Relaxed point defects in Mg3Ta4O12F2 (C2/c)

Each is one defect in a periodic cell, named by the atoms that it adds and removes. Nearby atoms may have rearranged, and its site needn't be the most stable one. Unless it was free, the lattice is the bulk crystal's, which may come from another functional.

F in place of one Ta atom (F17Mg24O96Ta31, charge -1, atomic moments summing to 0.8 μB), loosely relaxed in r2SCAN:
168
Lattice="0 -11.4129 0 0.8795 -5.7065 -10.0979 16.5997 2.8532 0.2392" pbc="T T T"
O 6.632 -10.785 -9.981
O 6.648 -5.083 -9.989
O 11.48 -12.089 -9.923
O 11.491 -6.375 -9.931
O 16.057 -12.03 -9.638
O 16.081 -6.308 -9.639
O 16.285 -9.199 -9.463
O 16.322 -3.525 -9.53
O 4.342 -14.943 -9.426
O 4.458 -12.088 -9.402
O 4.477 -6.41 -9.399
O 4.3 -9.255 -9.35
Mg 10.321 -10.554 -9.206
Mg 10.319 -4.841 -9.202
Ta 12.56 -13.266 -9.061
F 9.014 -9.138 -9.059
Ta 12.561 -7.558 -9.062
F 9.007 -14.829 -9.042
Mg 0.781 -16.279 -8.87
Ta 15.106 -4.697 -8.867
Mg 0.795 -10.474 -8.84
Ta 15.095 -10.42 -8.844
Ta 3.069 -7.485 -8.569
Ta 3.072 -13.215 -8.518
F 9.16 -11.994 -8.416
Ta 5.608 -10.407 -8.404
F 9.211 -6.299 -8.43
O 1.875 -14.75 -8.255
Mg 7.848 -7.7 -8.262
Ta 5.521 -4.672 -8.328
Mg 7.799 -13.408 -8.249
O 13.858 -12.149 -8.054
O 13.665 -9.289 -8.075
O 13.839 -6.421 -8.061
O 13.691 -3.562 -8.078
O 1.836 -12 -7.914
O 1.81 -6.357 -7.868
O 2.035 -9.142 -7.828
O 11.543 -13.642 -7.467
O 6.41 -12.012 -7.457
O 6.707 -9.242 -7.545
O 11.537 -7.933 -7.472
O 6.517 -6.34 -7.511
O 6.668 -3.5 -7.509
O 11.251 -10.734 -7.397
O 11.274 -5.019 -7.397
O 15.844 -10.799 -7.091
O 15.853 -5.105 -7.123
O 16.082 -7.867 -7.003
O 4.353 -5.156 -6.952
O 4.095 -13.48 -6.908
O 4.259 -10.694 -6.858
O 4.099 -7.896 -6.872
O 16.167 -2.191 -6.916
Mg 10.086 -12.264 -6.675
Mg 10.102 -6.554 -6.677
F 8.783 -13.686 -6.515
Ta 12.325 -9.552 -6.53
F 8.826 -8.005 -6.533
Ta 12.35 -3.842 -6.528
Ta 14.912 -12.425 -6.324
Ta 14.88 -6.703 -6.304
Ta 2.816 -9.6 -6.135
Mg 17.101 -9.414 -6.143
Mg 17.113 -3.894 -6.124
Ta 5.401 -6.641 -5.965
Ta 5.352 -12.431 -5.889
F 8.931 -10.821 -5.887
F 8.953 -5.109 -5.898
Mg 7.585 -9.388 -5.724
Mg 7.578 -3.708 -5.73
F 1.587 -3.638 -5.552
O 13.467 -2.118 -5.551
O 13.61 -10.674 -5.532
O 13.451 -7.823 -5.545
O 13.653 -4.955 -5.529
O 1.599 -10.778 -5.442
O 1.83 -7.976 -5.342
O 1.58 -13.634 -5.193
O 6.492 -7.838 -5.05
O 6.191 -5.05 -4.957
O 6.459 -2.156 -5
O 11.03 -12.079 -4.874
O 6.163 -10.777 -4.946
O 11.307 -9.16 -4.94
O 11.042 -6.359 -4.877
O 11.323 -3.461 -4.944
O 15.672 -6.265 -4.579
O 15.605 -0.558 -4.573
O 15.845 -9.161 -4.486
O 15.926 -3.442 -4.477
O 4.008 -12.095 -4.359
O 3.839 -9.244 -4.345
O 4.137 -6.458 -4.337
Mg 9.86 -10.544 -4.152
Mg 9.874 -4.832 -4.156
O 3.864 -3.455 -4.08
F 8.554 -9.125 -3.984
Ta 12.113 -7.535 -4.003
F 8.57 -3.409 -4.001
Ta 12.121 -1.836 -4.012
Mg 0.411 -10.535 -3.784
Ta 14.657 -10.345 -3.802
Ta 14.73 -4.645 -3.794
Ta 2.703 -7.603 -3.644
O 1.779 -5.802 -3.64
Ta 2.748 -1.89 -3.458
Mg 16.847 -1.679 -3.5
Ta 5.154 -10.413 -3.353
F 8.723 -6.272 -3.369
Ta 5.106 -4.68 -3.398
F 8.71 -0.581 -3.362
Mg 7.34 -7.663 -3.23
Mg 7.358 -2.011 -3.198
O 13.224 -9.252 -3.018
O 13.408 -6.418 -3.025
O 13.258 -3.558 -3.033
O 13.394 -0.702 -3.013
O 1.419 -12.109 -2.932
O 1.658 -9.234 -2.781
O 1.118 -6.812 -2.806
O 1.565 -3.384 -2.666
O 6.231 -9.229 -2.495
O 6.253 -3.568 -2.488
O 10.807 -10.727 -2.354
O 11.083 -7.932 -2.417
O 5.955 -6.326 -2.386
O 10.822 -5.026 -2.355
O 11.098 -2.229 -2.427
O 5.953 -0.613 -2.434
O 15.427 0.606 -2.075
O 15.671 -7.912 -1.952
O 15.393 -5.093 -2.03
O 15.665 -2.191 -1.93
O 3.826 -10.679 -1.811
O 3.615 -7.817 -1.837
O 3.791 -4.98 -1.76
O 3.628 -2.081 -1.722
Mg 9.649 -6.565 -1.634
Mg 9.652 -0.858 -1.63
Ta 11.884 -9.55 -1.487
F 8.328 -7.981 -1.484
Ta 11.907 -3.85 -1.494
F 8.345 -2.282 -1.471
Ta 14.46 -6.735 -1.289
Ta 14.444 -1.001 -1.278
Mg 0.183 -0.941 -1.306
Ta 2.376 -9.578 -1.026
Ta 2.382 -3.863 -0.978
Mg 16.64 -3.777 -0.905
Ta 4.92 -6.694 -0.835
F 8.512 -5.131 -0.843
Ta 4.997 -0.929 -0.767
F 8.504 0.593 -0.844
Mg 7.14 -9.404 -0.671
Mg 7.147 -3.733 -0.7
O 13.012 -7.845 -0.506
O 13.168 -4.984 -0.486
O 13.023 -2.129 -0.507
O 13.18 0.722 -0.505
O 1.176 -10.798 -0.394
O 1.141 -5.061 -0.378
O 1.372 -7.971 -0.219
O 1.387 -2.244 -0.178
O 6.017 -7.86 0.041
O 6.048 -2.179 0.034
O 10.871 -9.175 0.11
O 10.877 -3.465 0.093

F in place of one Ta atom (F17Mg24O96Ta31, charge -3, atomic moments summing to 0.9 μB), loosely relaxed in r2SCAN:
168
Lattice="0 -11.4129 0 0.8795 -5.7065 -10.0979 16.5997 2.8532 0.2392" pbc="T T T"
O 6.651 -10.776 -9.988
O 6.63 -5.097 -9.994
O 11.471 -12.083 -9.933
O 11.497 -6.356 -9.939
O 16.056 -11.997 -9.631
O 16.091 -6.286 -9.635
O 16.262 -9.161 -9.47
O 16.326 -3.49 -9.533
O 4.328 -14.955 -9.428
O 4.494 -12.097 -9.394
O 4.475 -6.401 -9.395
O 4.283 -9.251 -9.344
Mg 10.32 -10.544 -9.213
Mg 10.312 -4.833 -9.208
Ta 12.551 -13.261 -9.065
F 9.018 -9.132 -9.062
Ta 12.578 -7.532 -9.066
F 9.013 -14.823 -9.046
Mg 0.823 -16.21 -8.819
Mg 0.846 -10.467 -8.845
Ta 15.086 -10.396 -8.845
Ta 15.142 -4.67 -8.844
Ta 3.068 -7.477 -8.583
Ta 2.943 -13.398 -8.473
F 9.17 -11.99 -8.421
Ta 5.576 -10.44 -8.425
F 9.21 -6.302 -8.441
Ta 5.551 -4.68 -8.365
Mg 7.819 -7.707 -8.28
Mg 7.786 -13.394 -8.243
O 1.865 -14.767 -8.054
O 13.819 -12.115 -8.07
O 13.653 -9.261 -8.084
O 13.848 -6.408 -8.063
O 13.674 -3.556 -8.087
O 1.821 -12.004 -7.962
O 1.799 -6.36 -7.915
O 2.029 -9.126 -7.832
O 6.68 -9.249 -7.569
O 11.53 -13.631 -7.473
O 11.535 -7.908 -7.483
O 6.536 -6.344 -7.513
O 6.697 -3.513 -7.524
O 6.439 -11.99 -7.442
O 11.246 -10.711 -7.402
O 11.263 -5.009 -7.399
O 15.813 -10.774 -7.104
O 15.866 -5.069 -7.097
O 16.096 -7.858 -7.003
O 4.379 -5.167 -6.978
O 16.055 -2.195 -6.997
O 4.157 -13.464 -6.933
O 4.088 -7.884 -6.862
O 4.253 -10.686 -6.848
Mg 10.085 -12.249 -6.679
Mg 10.089 -6.552 -6.686
F 8.794 -13.678 -6.517
Ta 12.321 -9.524 -6.536
F 8.819 -8.007 -6.549
Ta 12.348 -3.834 -6.531
Mg 0.581 -12.291 -6.375
Ta 14.891 -12.398 -6.34
Ta 14.915 -6.682 -6.305
Mg 0.637 -6.51 -6.276
Ta 2.83 -9.569 -6.161
Ta 5.398 -6.61 -5.982
Ta 5.339 -12.433 -5.893
F 8.936 -10.806 -5.894
F 8.951 -5.101 -5.902
Mg 7.549 -9.387 -5.742
Mg 7.566 -3.697 -5.732
O 13.448 -7.802 -5.554
O 13.448 -2.105 -5.558
O 13.59 -10.649 -5.536
O 13.633 -4.947 -5.528
O 1.582 -10.686 -5.448
F 1.405 -5.02 -5.352
O 1.63 -13.511 -5.269
O 1.851 -7.92 -5.303
O 6.489 -7.82 -5.062
O 6.2 -5.044 -4.959
O 6.47 -2.155 -5.005
O 11.029 -12.066 -4.875
O 6.184 -10.76 -4.944
O 11.296 -9.145 -4.948
O 11.035 -6.356 -4.879
O 11.315 -3.452 -4.948
O 15.655 -6.277 -4.561
O 15.591 -0.547 -4.592
O 15.834 -9.146 -4.489
O 4.03 -12.073 -4.368
O 3.878 -9.238 -4.358
O 15.892 -3.471 -4.413
O 4.135 -6.456 -4.334
Mg 9.85 -10.527 -4.157
Mg 9.868 -4.83 -4.16
F 8.55 -9.11 -3.998
Ta 12.115 -7.532 -4.007
O 3.884 -3.452 -4.031
F 8.582 -3.4 -4.008
Ta 12.12 -1.827 -4.012
Mg 0.442 -10.573 -3.775
Ta 14.669 -10.342 -3.81
Ta 14.698 -4.67 -3.779
Ta 2.562 -1.913 -3.755
Ta 2.801 -7.699 -3.649
Mg 16.934 -1.673 -3.622
F 8.717 -6.274 -3.374
Ta 5.118 -4.672 -3.387
F 8.717 -0.576 -3.368
Ta 5.172 -10.471 -3.345
Mg 7.301 -7.66 -3.225
O 1.887 -5.842 -3.176
Mg 7.352 -2.007 -3.204
O 13.22 -9.247 -3.028
O 13.397 -6.416 -3.01
O 13.235 -3.551 -3.028
O 13.393 -0.704 -3.01
O 1.422 -12.098 -2.875
O 1.697 -9.278 -2.815
O 1.135 -6.899 -2.75
O 1.538 -3.367 -2.712
O 6.238 -9.248 -2.503
O 6.29 -3.571 -2.487
O 10.812 -10.719 -2.36
O 11.084 -7.925 -2.422
O 5.946 -6.321 -2.37
O 10.811 -5.016 -2.356
O 11.087 -2.216 -2.429
O 5.978 -0.631 -2.433
O 15.418 0.629 -2.074
O 15.669 -7.893 -1.951
O 15.39 -5.081 -2.015
O 15.697 -2.167 -1.954
O 3.659 -7.837 -1.857
O 3.843 -10.674 -1.804
O 3.801 -4.978 -1.754
O 3.622 -2.121 -1.679
Mg 9.636 -6.57 -1.642
Mg 9.651 -0.847 -1.635
Ta 11.898 -9.55 -1.485
F 8.324 -7.985 -1.487
Ta 11.895 -3.835 -1.493
F 8.357 -2.274 -1.472
Ta 14.466 -6.724 -1.274
Ta 14.481 -0.988 -1.284
Mg 0.224 -0.908 -1.291
Ta 2.365 -9.558 -1.024
Ta 2.401 -3.78 -1.038
F 8.507 0.6 -0.85
Ta 4.902 -6.689 -0.784
F 8.517 -5.119 -0.848
Mg 16.653 -3.751 -0.849
Ta 4.92 -0.996 -0.82
Mg 7.105 -9.423 -0.669
Mg 7.136 -3.724 -0.695
O 13.01 -7.834 -0.505
O 13.154 -4.97 -0.49
O 13.03 -2.11 -0.516
O 13.185 0.743 -0.495
O 1.155 -10.749 -0.36
O 1.145 -4.992 -0.418
O 1.43 -7.923 -0.338
O 1.372 -2.218 -0.18
O 6.037 -2.179 0.022
O 10.863 -9.168 0.098
O 6.028 -7.868 0.051
O 10.873 -3.444 0.094

F in place of one Ta atom (F17Mg24O96Ta31, charge -5, atomic moments summing to 0.9 μB), loosely relaxed in r2SCAN:
168
Lattice="0 -11.4129 0 0.8795 -5.7065 -10.0979 16.5997 2.8532 0.2392" pbc="T T T"
O 6.657 -10.783 -9.993
O 6.618 -5.093 -9.993
O 11.497 -12.069 -9.893
O 11.506 -6.349 -9.901
O 16.411 -3.517 -9.656
O 16.08 -12.019 -9.634
O 16.08 -6.227 -9.533
O 4.329 -14.948 -9.446
O 4.51 -12.09 -9.387
O 16.295 -9.219 -9.447
O 4.476 -6.412 -9.374
O 4.313 -9.249 -9.349
Mg 10.335 -10.538 -9.188
Mg 10.314 -4.825 -9.192
F 9.022 -9.127 -9.059
F 9.001 -14.826 -9.045
Ta 12.573 -13.254 -9.01
Ta 12.597 -7.517 -9.023
Mg 0.856 -16.259 -8.886
Mg 0.849 -10.482 -8.795
Ta 15.112 -10.439 -8.81
Ta 15.212 -4.504 -8.72
Ta 3.07 -7.516 -8.565
Ta 2.937 -13.435 -8.472
F 9.177 -11.991 -8.404
Ta 5.588 -10.456 -8.434
F 9.206 -6.309 -8.427
Ta 5.523 -4.68 -8.367
Mg 7.773 -13.397 -8.253
Mg 7.804 -7.709 -8.277
O 1.882 -14.821 -8.071
O 13.684 -9.288 -8.052
O 13.544 -3.615 -8.113
O 13.869 -12.173 -8.01
O 13.847 -6.401 -8.009
O 1.813 -12.051 -7.934
O 1.813 -6.364 -7.885
O 2.077 -9.158 -7.822
O 6.7 -9.265 -7.567
O 11.552 -7.924 -7.453
O 6.534 -6.343 -7.507
O 6.697 -3.529 -7.528
O 11.515 -13.626 -7.436
O 6.466 -12.002 -7.436
O 11.256 -10.723 -7.379
O 11.215 -5.012 -7.361
O 15.73 -2.595 -7.391
O 15.857 -10.903 -7.07
O 16.082 -7.932 -6.982
O 4.383 -5.16 -6.952
O 15.921 -5.141 -7.042
O 4.181 -13.477 -6.936
O 4.282 -10.704 -6.852
O 4.116 -7.882 -6.85
Mg 10.094 -12.26 -6.654
Mg 10.089 -6.57 -6.663
F 8.799 -13.693 -6.521
Ta 12.357 -9.558 -6.505
F 8.83 -8.027 -6.548
Ta 12.321 -3.844 -6.504
Ta 15.103 -12.595 -6.318
Mg 0.592 -12.348 -6.344
Ta 14.926 -6.717 -6.302
Mg 0.704 -6.504 -6.204
Ta 2.838 -9.61 -6.097
Ta 5.407 -6.624 -5.964
Ta 5.345 -12.428 -5.894
F 8.95 -10.821 -5.864
F 8.947 -5.117 -5.867
F 17.06 -1.583 -5.819
Mg 7.552 -9.405 -5.731
Mg 7.565 -3.696 -5.727
O 13.597 -10.665 -5.512
O 13.454 -7.825 -5.527
O 13.614 -4.966 -5.52
O 13.492 -2.118 -5.548
O 1.588 -10.765 -5.447
O 1.802 -8.053 -5.368
O 1.67 -13.559 -5.264
O 6.535 -7.816 -5.06
O 6.226 -5.042 -4.951
O 6.49 -2.143 -5.002
O 6.183 -10.758 -4.935
O 11.302 -9.161 -4.929
O 11.032 -6.373 -4.85
O 11.32 -3.447 -4.913
O 11.051 -12.076 -4.845
O 1.864 -5.73 -4.556
O 15.852 -9.188 -4.479
O 15.643 -6.296 -4.546
O 15.828 -3.458 -4.474
O 4.026 -12.08 -4.372
O 3.85 -9.237 -4.363
O 15.487 -0.619 -4.443
O 4.212 -6.469 -4.295
Mg 9.877 -10.531 -4.125
Mg 9.88 -4.825 -4.129
F 8.569 -9.115 -3.98
Ta 12.119 -7.556 -3.983
O 3.933 -3.443 -4.034
F 8.592 -3.391 -3.996
Ta 12.181 -1.813 -3.988
Mg 0.454 -10.552 -3.786
Ta 14.674 -10.38 -3.798
Mg 0.336 -4.692 -3.764
Ta 14.691 -4.689 -3.779
Ta 2.587 -7.403 -3.7
Ta 2.583 -1.944 -3.746
Ta 5.114 -10.402 -3.372
Ta 5.142 -4.685 -3.378
F 8.738 -6.272 -3.338
F 8.732 -0.571 -3.342
Mg 7.308 -7.655 -3.208
Mg 7.338 -1.982 -3.189
O 13.218 -9.249 -3
O 13.391 -6.41 -3
O 13.244 -3.554 -3.013
O 1.438 -12.101 -2.899
O 13.342 -0.677 -2.915
O 1.617 -9.119 -2.848
O 1.278 -6.475 -2.706
O 1.561 -3.44 -2.72
O 6.235 -9.238 -2.506
O 6.311 -3.565 -2.482
O 11.095 -7.92 -2.393
O 11.109 -2.218 -2.411
O 5.948 -0.611 -2.437
O 10.822 -10.711 -2.313
O 5.986 -6.304 -2.343
O 10.827 -5.005 -2.316
O 15.677 -7.871 -1.98
O 15.392 -5.071 -2.02
O 15.416 0.654 -2.033
O 3.641 -7.796 -1.903
O 15.638 -2.133 -1.864
O 3.818 -10.649 -1.822
O 3.797 -4.996 -1.776
O 3.612 -2.123 -1.68
Mg 9.661 -6.577 -1.603
Mg 9.676 -0.85 -1.612
F 8.333 -7.989 -1.47
Ta 11.913 -3.817 -1.461
F 8.368 -2.269 -1.458
Ta 11.926 -9.549 -1.434
Ta 14.48 -6.72 -1.275
Mg 0.269 -0.904 -1.32
Ta 14.485 -0.911 -1.176
Ta 2.357 -9.458 -1.105
Mg 0.127 -6.564 -1.142
Ta 2.413 -3.815 -1.033
Ta 4.863 -6.717 -0.816
F 8.535 -5.118 -0.824
Ta 4.913 -0.981 -0.831
F 8.505 0.59 -0.831
Mg 7.087 -9.431 -0.673
Mg 7.13 -3.733 -0.688
O 13.023 -7.822 -0.474
O 13.173 -4.966 -0.452
O 13.031 -2.095 -0.463
O 1.184 -10.696 -0.432
O 13.211 0.804 -0.399
O 1.449 -7.88 -0.315
O 1.139 -4.946 -0.336
O 1.401 -2.211 -0.181
O 6.009 -7.879 0.04
O 6.039 -2.164 0.009
O 10.84 -9.135 0.103
O 10.886 -3.437 0.125

O in place of one Mg atom (F16Mg23O97Ta32, charge +2, atomic moments summing to 1.7 μB), loosely relaxed in r2SCAN:
168
Lattice="0 -11.4129 0 0.8795 -5.7065 -10.0979 16.5997 2.8532 0.2392" pbc="T T T"
O 6.6 -10.77 -10.001
O 6.599 -5.08 -9.992
O 11.469 -12.078 -9.898
O 11.489 -6.366 -9.889
O 16.029 -11.957 -9.641
O 16.096 -6.306 -9.601
O 16.319 -9.202 -9.502
O 4.289 -14.985 -9.396
O 4.471 -12.121 -9.383
O 4.273 -9.245 -9.392
O 4.445 -6.434 -9.39
O 16.533 -3.61 -9.386
Mg 10.295 -10.548 -9.178
Mg 10.325 -4.829 -9.172
Ta 12.519 -7.603 -9.053
F 8.992 -14.831 -9.036
Ta 12.553 -13.25 -9.038
F 8.975 -9.119 -9.037
Mg 0.77 -10.511 -8.836
Ta 15.124 -10.398 -8.842
O 0.773 -5.684 -8.837
Ta 3.189 -7.742 -8.723
Ta 14.956 -4.882 -8.712
Ta 3.012 -13.253 -8.595
F 9.147 -11.979 -8.394
Ta 5.624 -10.459 -8.378
F 9.16 -6.264 -8.397
Ta 5.582 -4.69 -8.398
Mg 7.836 -13.41 -8.254
Mg 7.817 -7.674 -8.262
O 1.606 -6.451 -8.058
O 13.849 -12.133 -8.038
O 13.668 -9.27 -8.048
O 13.869 -6.393 -8.041
O 13.692 -3.584 -8.041
O 1.817 -12.055 -7.933
O 2.108 -14.806 -7.788
O 2.041 -9.152 -7.829
O 6.42 -12.01 -7.454
O 6.654 -9.218 -7.545
O 6.374 -6.319 -7.473
O 6.666 -3.52 -7.533
O 11.541 -13.639 -7.439
O 11.245 -10.72 -7.379
O 11.54 -7.916 -7.432
O 11.265 -5.007 -7.362
O 15.879 -10.821 -7.075
O 15.886 -5.128 -7.053
O 16.096 -7.906 -6.966
O 4.109 -13.514 -6.864
O 4.239 -10.657 -6.872
O 4.007 -7.767 -6.896
O 4.228 -4.982 -6.874
O 15.972 -2.334 -6.787
Mg 10.091 -12.258 -6.652
Mg 10.096 -6.553 -6.655
F 8.772 -13.686 -6.512
Ta 12.334 -9.558 -6.507
F 8.76 -7.968 -6.521
Ta 12.322 -3.831 -6.468
Ta 14.869 -12.401 -6.286
Mg 0.561 -12.33 -6.308
Ta 14.915 -6.754 -6.21
Ta 2.799 -9.57 -6.073
Ta 2.797 -3.861 -6.104
Mg 17.073 -3.813 -5.954
Ta 5.372 -12.409 -5.858
F 8.93 -10.819 -5.874
Ta 5.36 -6.675 -5.872
F 8.932 -5.122 -5.874
Mg 7.604 -9.399 -5.733
Mg 7.609 -3.703 -5.729
O 13.612 -10.681 -5.499
O 13.46 -7.843 -5.515
O 1.565 -5.07 -5.456
O 13.637 -4.992 -5.513
O 13.428 -2.114 -5.509
O 1.597 -10.75 -5.414
O 1.834 -13.664 -5.313
O 1.817 -7.947 -5.306
O 6.428 -7.87 -5.018
O 6.17 -5.077 -4.95
O 6.452 -2.172 -5.001
O 6.177 -10.773 -4.95
O 11.31 -9.158 -4.917
O 11.298 -3.455 -4.897
O 11.024 -12.063 -4.848
O 11.035 -6.367 -4.848
O 15.674 -6.315 -4.522
O 15.636 -0.584 -4.544
O 3.861 -9.251 -4.362
O 15.875 -9.194 -4.449
O 15.865 -3.524 -4.37
O 4.032 -12.107 -4.345
O 4.007 -6.399 -4.347
O 3.853 -3.56 -4.341
Mg 9.871 -10.526 -4.129
Mg 9.867 -4.835 -4.131
F 8.545 -9.106 -3.993
Ta 12.105 -7.547 -3.98
F 8.545 -3.416 -3.985
Ta 12.103 -1.814 -3.969
Mg 0.357 -10.492 -3.773
Ta 14.676 -10.381 -3.77
Ta 14.634 -4.693 -3.737
Ta 2.579 -7.527 -3.563
Mg 16.902 -1.933 -3.563
Ta 2.624 -1.838 -3.599
Ta 5.155 -10.374 -3.366
Ta 5.152 -4.691 -3.356
F 8.706 -6.265 -3.347
F 8.716 -0.549 -3.34
Mg 7.379 -7.679 -3.205
Mg 7.397 -1.976 -3.203
O 1.391 -12.084 -2.965
O 13.248 -9.257 -2.988
O 13.408 -6.418 -2.994
O 13.225 -3.55 -2.989
O 13.398 -0.695 -2.973
O 1.384 -6.337 -2.886
O 1.621 -9.142 -2.79
O 1.585 -3.462 -2.814
O 6.236 -9.215 -2.484
O 6.225 -3.513 -2.487
O 11.09 -7.931 -2.383
O 5.943 -6.307 -2.42
O 11.081 -2.216 -2.385
O 5.959 -0.601 -2.436
O 10.827 -10.722 -2.317
O 10.807 -5.027 -2.332
O 15.424 -5.105 -2.022
O 15.441 0.611 -2.028
O 15.693 -7.921 -1.882
O 15.663 -2.191 -1.921
O 3.83 -10.671 -1.827
O 3.641 -7.824 -1.832
O 3.8 -4.987 -1.818
O 3.621 -2.137 -1.821
Mg 9.646 -6.554 -1.605
Mg 9.657 -0.842 -1.603
Ta 11.899 -9.531 -1.463
F 8.328 -7.975 -1.464
Ta 11.886 -3.849 -1.475
F 8.327 -2.261 -1.459
Mg 0.184 -0.959 -1.38
Ta 14.462 -1.012 -1.259
Ta 14.462 -6.716 -1.232
Ta 2.343 -3.901 -1.126
Ta 2.386 -9.552 -1.047
Mg 16.701 -3.771 -1.028
Ta 4.935 -0.977 -0.866
Ta 4.92 -6.705 -0.824
F 8.485 -5.119 -0.823
F 8.501 0.587 -0.817
Mg 7.169 -9.411 -0.679
Mg 7.159 -3.694 -0.683
O 1.284 -10.895 -0.549
O 13.031 -7.835 -0.461
O 13.15 -4.958 -0.472
O 13.021 -2.101 -0.463
O 1.164 -5.053 -0.368
O 13.252 0.793 -0.438
O 1.377 -7.969 -0.259
O 1.375 -2.276 -0.282
O 6.01 -7.87 0.043
O 5.992 -2.153 0.029
O 10.885 -9.174 0.139
O 10.839 -3.45 0.122

O in place of one Mg atom (F16Mg23O97Ta32, charge -4), loosely relaxed in r2SCAN:
168
Lattice="0 -11.4129 0 0.8795 -5.7065 -10.0979 16.5997 2.8532 0.2392" pbc="T T T"
O 6.637 -10.788 -9.983
O 6.615 -5.094 -9.993
O 11.397 -12.09 -9.879
O 11.461 -6.374 -9.901
O 16.082 -11.882 -9.637
O 16.074 -6.212 -9.609
O 16.3 -9.135 -9.479
O 4.315 -14.972 -9.378
O 4.484 -12.117 -9.375
O 4.33 -9.302 -9.416
O 4.402 -6.399 -9.363
Mg 10.319 -10.52 -9.186
Mg 10.335 -4.831 -9.178
F 8.998 -14.819 -9.052
F 8.973 -9.111 -9.05
Ta 12.53 -13.252 -9.036
Ta 12.571 -7.533 -9.019
Ta 15.134 -10.389 -8.856
O 0.775 -7.059 -8.873
Ta 15.44 -4.427 -8.87
Ta 3 -13.242 -8.581
Mg 17.367 -7.573 -8.597
Ta 2.68 -7.281 -8.566
F 9.136 -11.956 -8.38
Ta 5.566 -10.392 -8.416
F 9.155 -6.266 -8.389
Ta 5.6 -4.697 -8.406
Mg 7.806 -13.379 -8.252
Mg 7.798 -7.682 -8.257
O 13.818 -12.122 -8.058
O 13.648 -9.262 -8.063
O 13.727 -3.548 -8.074
O 1.832 -11.99 -7.956
O 13.809 -6.44 -8.021
O 2.051 -14.738 -7.803
O 2.052 -9.061 -7.826
O 6.731 -3.535 -7.558
O 6.407 -12.013 -7.453
O 6.676 -9.231 -7.535
O 11.499 -7.931 -7.453
O 6.418 -6.333 -7.476
O 11.52 -13.651 -7.444
O 11.239 -10.714 -7.37
O 2.288 -5.909 -7.358
O 11.273 -5.013 -7.374
O 15.853 -10.79 -7.088
O 16.114 -7.861 -6.987
O 15.782 -5.045 -6.967
O 4.119 -13.519 -6.896
O 4.253 -10.668 -6.855
O 4.045 -7.801 -6.879
O 15.979 -2.298 -6.92
O 4.435 -4.909 -6.78
Mg 10.121 -12.271 -6.656
Mg 10.128 -6.56 -6.652
F 8.772 -13.677 -6.508
Ta 12.348 -9.535 -6.513
F 8.768 -7.973 -6.513
Ta 12.427 -3.861 -6.54
Mg 0.575 -12.326 -6.359
Ta 14.906 -12.424 -6.336
Ta 14.899 -6.664 -6.336
Ta 2.711 -4.093 -6.208
Ta 2.843 -9.509 -6.105
Mg 17.123 -3.686 -6.04
Ta 5.35 -12.423 -5.886
F 8.936 -10.826 -5.863
Ta 5.34 -6.709 -5.914
F 8.949 -5.117 -5.876
Mg 7.575 -9.424 -5.725
Mg 7.583 -3.723 -5.719
O 1.632 -10.724 -5.476
O 13.597 -10.672 -5.508
O 13.446 -7.834 -5.532
O 13.577 -5.006 -5.459
O 13.441 -2.119 -5.54
O 1.832 -13.724 -5.375
O 1.807 -7.941 -5.275
O 1.46 -5.003 -5.234
O 6.433 -7.883 -5.025
O 6.451 -2.182 -5.013
O 6.173 -10.796 -4.926
O 11.307 -9.172 -4.925
O 6.214 -5.123 -4.9
O 11.329 -3.468 -4.95
O 11.022 -12.094 -4.841
O 11.039 -6.381 -4.837
O 15.639 -6.332 -4.555
O 15.613 -0.608 -4.558
O 15.903 -9.239 -4.512
O 3.824 -3.648 -4.418
O 4.029 -12.151 -4.35
O 3.862 -9.273 -4.349
O 4.004 -6.423 -4.349
O 15.847 -3.554 -4.344
Mg 9.904 -10.527 -4.125
Mg 9.915 -4.825 -4.144
F 8.538 -9.126 -3.99
Ta 12.144 -7.554 -3.967
F 8.558 -3.415 -3.986
Ta 12.121 -1.874 -4.001
Mg 0.398 -10.505 -3.865
Ta 14.691 -10.385 -3.799
Ta 14.679 -4.779 -3.686
Ta 2.569 -1.93 -3.655
Ta 2.563 -7.534 -3.54
Mg 16.858 -1.938 -3.463
F 8.709 -6.272 -3.359
Ta 5.109 -4.701 -3.378
Ta 5.131 -10.437 -3.338
F 8.701 -0.562 -3.343
Mg 7.342 -7.675 -3.216
Mg 7.34 -1.972 -3.194
O 1.404 -12.12 -2.992
O 13.247 -9.276 -2.991
O 13.221 -3.589 -2.989
O 13.39 -0.713 -2.99
O 13.429 -6.497 -2.925
O 1.64 -9.168 -2.78
O 1.35 -6.388 -2.824
O 1.616 -3.483 -2.783
O 6.229 -9.245 -2.496
O 6.218 -3.53 -2.508
O 11.041 -7.974 -2.443
O 5.946 -6.321 -2.417
O 11.077 -2.233 -2.413
O 5.926 -0.614 -2.388
O 10.814 -10.734 -2.316
O 10.802 -5.032 -2.324
O 15.783 -7.864 -2.096
O 15.442 0.618 -2.06
O 15.416 -5.163 -1.967
O 3.687 -2.161 -1.887
O 15.62 -2.166 -1.86
O 3.812 -10.682 -1.797
O 3.656 -7.821 -1.83
O 3.815 -4.985 -1.809
Mg 9.666 -6.574 -1.623
Mg 9.677 -0.865 -1.612
F 8.309 -7.976 -1.478
F 8.311 -2.265 -1.466
Ta 11.908 -9.559 -1.428
Ta 11.899 -3.859 -1.448
Mg 0.117 -0.833 -1.253
Ta 14.412 -0.95 -1.231
Ta 14.54 -6.932 -1.135
Ta 2.35 -9.566 -1.003
Ta 2.361 -3.819 -1.002
Mg 16.681 -3.763 -0.978
Ta 4.907 -6.684 -0.827
F 8.479 -5.11 -0.836
Ta 4.82 -1.012 -0.801
F 8.489 0.581 -0.822
Mg 7.135 -9.424 -0.681
Mg 7.119 -3.703 -0.691
O 12.813 -7.753 -0.567
O 12.998 -2.108 -0.483
O 13.204 0.761 -0.459
O 1.271 -10.849 -0.422
O 13.129 -4.957 -0.442
O 1.503 -2.195 -0.38
O 1.401 -7.934 -0.252
O 1.137 -5.007 -0.349
O 14.943 -8.753 0.032
O 6.012 -7.867 0.03
O 5.977 -2.159 0.036
O 10.836 -9.184 0.137
O 10.841 -3.447 0.117
